Relaxed structures: Mo0.25W0.75S2 on PtTe2

In the stack, the two sheets are strained by up to about 3% to share a cell.

The stack (Mo7Pt19S56Te38W21), relaxed in r2SCAN+rVV10:
141
Lattice="17.0323 0 0 8.5161 14.7504 0 0 0 23.5218" pbc="T T F"
Te 14.791 0.258 6.974
Te 8.068 1.036 6.974
Te 1.344 1.811 6.975
Te 11.654 2.588 6.973
Te 4.93 3.364 6.974
Te 15.24 4.14 6.975
Te 8.516 4.917 6.975
Te 18.825 5.694 6.972
Te 12.102 6.47 6.975
Te 5.379 7.245 6.973
Te 15.688 8.022 6.975
Te 8.964 8.799 6.974
Te 19.274 9.576 6.974
Te 12.55 10.35 6.972
Te 22.859 11.128 6.975
Te 16.135 11.904 6.975
Te 9.413 12.681 6.973
Te 19.72 13.456 6.973
Te 12.999 14.233 6.974
Pt 0 -0.001 8.407
Pt 10.309 0.776 8.403
Pt 3.587 1.552 8.406
Pt 13.895 2.33 8.404
Pt 7.172 3.104 8.406
Pt 17.482 3.883 8.405
Pt 10.758 4.659 8.405
Pt 4.033 5.435 8.403
Pt 14.343 6.21 8.407
Pt 7.618 6.987 8.406
Pt 17.93 7.764 8.404
Pt 11.207 8.541 8.404
Pt 21.515 9.316 8.406
Pt 14.79 10.091 8.405
Pt 8.067 10.869 8.406
Pt 18.376 11.646 8.406
Pt 11.653 12.42 8.403
Pt 21.962 13.198 8.405
Pt 15.239 13.975 8.407
Te 12.548 0.519 9.838
Te 5.827 1.294 9.839
Te 16.136 2.076 9.829
Te 9.411 2.842 9.835
Te 2.694 3.623 9.836
Te 13 4.397 9.837
Te 6.268 5.178 9.832
Te 16.585 5.954 9.837
Te 9.865 6.727 9.828
Te 20.17 7.501 9.838
Te 13.444 8.281 9.838
Te 6.725 9.062 9.836
Te 17.028 9.831 9.827
Te 10.311 10.611 9.838
Te 20.621 11.382 9.835
Te 13.893 12.165 9.835
Te 24.197 12.938 9.835
Te 17.486 13.72 9.834
Te 10.759 14.484 9.832
S 2.137 0.528 13.42
S 10.647 0.518 13.408
S 7.611 1.574 13.412
S 16.124 1.572 13.424
S 4.568 2.625 13.41
S 13.09 2.628 13.409
S 10.045 3.691 13.416
S 18.554 3.683 13.417
S 7.01 4.733 13.419
S 15.514 4.73 13.409
S 3.958 5.79 13.407
S 12.475 5.793 13.414
S 9.429 6.84 13.424
S 17.956 6.845 13.41
S 6.391 7.892 13.418
S 14.91 7.898 13.411
S 11.87 8.95 13.408
S 20.384 8.95 13.41
S 8.821 10.006 13.411
S 17.346 10.005 13.429
S 14.303 11.048 13.414
S 22.822 11.058 13.406
S 11.261 12.114 13.411
S 19.769 12.118 13.415
S 8.222 13.162 13.416
S 16.733 13.161 13.418
S 13.689 14.221 13.409
S 22.211 14.215 13.413
Mo 0.311 0.17 14.967
W 8.829 0.164 14.96
W 5.778 1.222 14.959
W 14.303 1.229 14.962
W 2.748 2.274 14.962
Mo 11.26 2.278 14.959
W 8.223 3.336 14.961
W 16.725 3.329 14.962
Mo 5.177 4.384 14.96
W 13.697 4.379 14.959
W 10.644 5.438 14.964
W 19.169 5.445 14.958
W 7.613 6.485 14.965
Mo 16.126 6.491 14.96
W 4.559 7.543 14.96
W 13.087 7.553 14.959
Mo 10.042 8.6 14.963
W 18.565 8.593 14.962
W 15.512 9.649 14.964
W 7.002 9.659 14.959
W 12.481 10.7 14.957
Mo 20.992 10.707 14.96
W 9.429 11.758 14.959
W 17.952 11.768 14.966
Mo 14.907 12.812 14.962
W 23.431 12.807 14.96
W 11.87 13.875 14.96
W 20.376 13.867 14.959
S 2.139 0.524 16.51
S 10.648 0.519 16.506
S 7.61 1.574 16.503
S 16.123 1.578 16.51
S 4.568 2.625 16.506
S 13.089 2.63 16.506
S 10.04 3.686 16.508
S 18.558 3.684 16.505
S 7.005 4.734 16.508
S 15.515 4.731 16.506
S 3.957 5.791 16.506
S 12.477 5.789 16.504
S 9.432 6.839 16.511
S 17.954 6.842 16.507
S 6.39 7.897 16.505
S 14.905 7.899 16.507
S 20.383 8.947 16.506
S 11.872 8.952 16.506
S 8.824 10.007 16.507
S 17.344 10.003 16.508
S 14.298 11.053 16.508
S 22.821 11.058 16.506
S 11.26 12.11 16.502
S 19.773 12.114 16.507
S 8.217 13.159 16.508
S 16.737 13.166 16.509
S 13.688 14.22 16.507
S 22.208 14.217 16.504
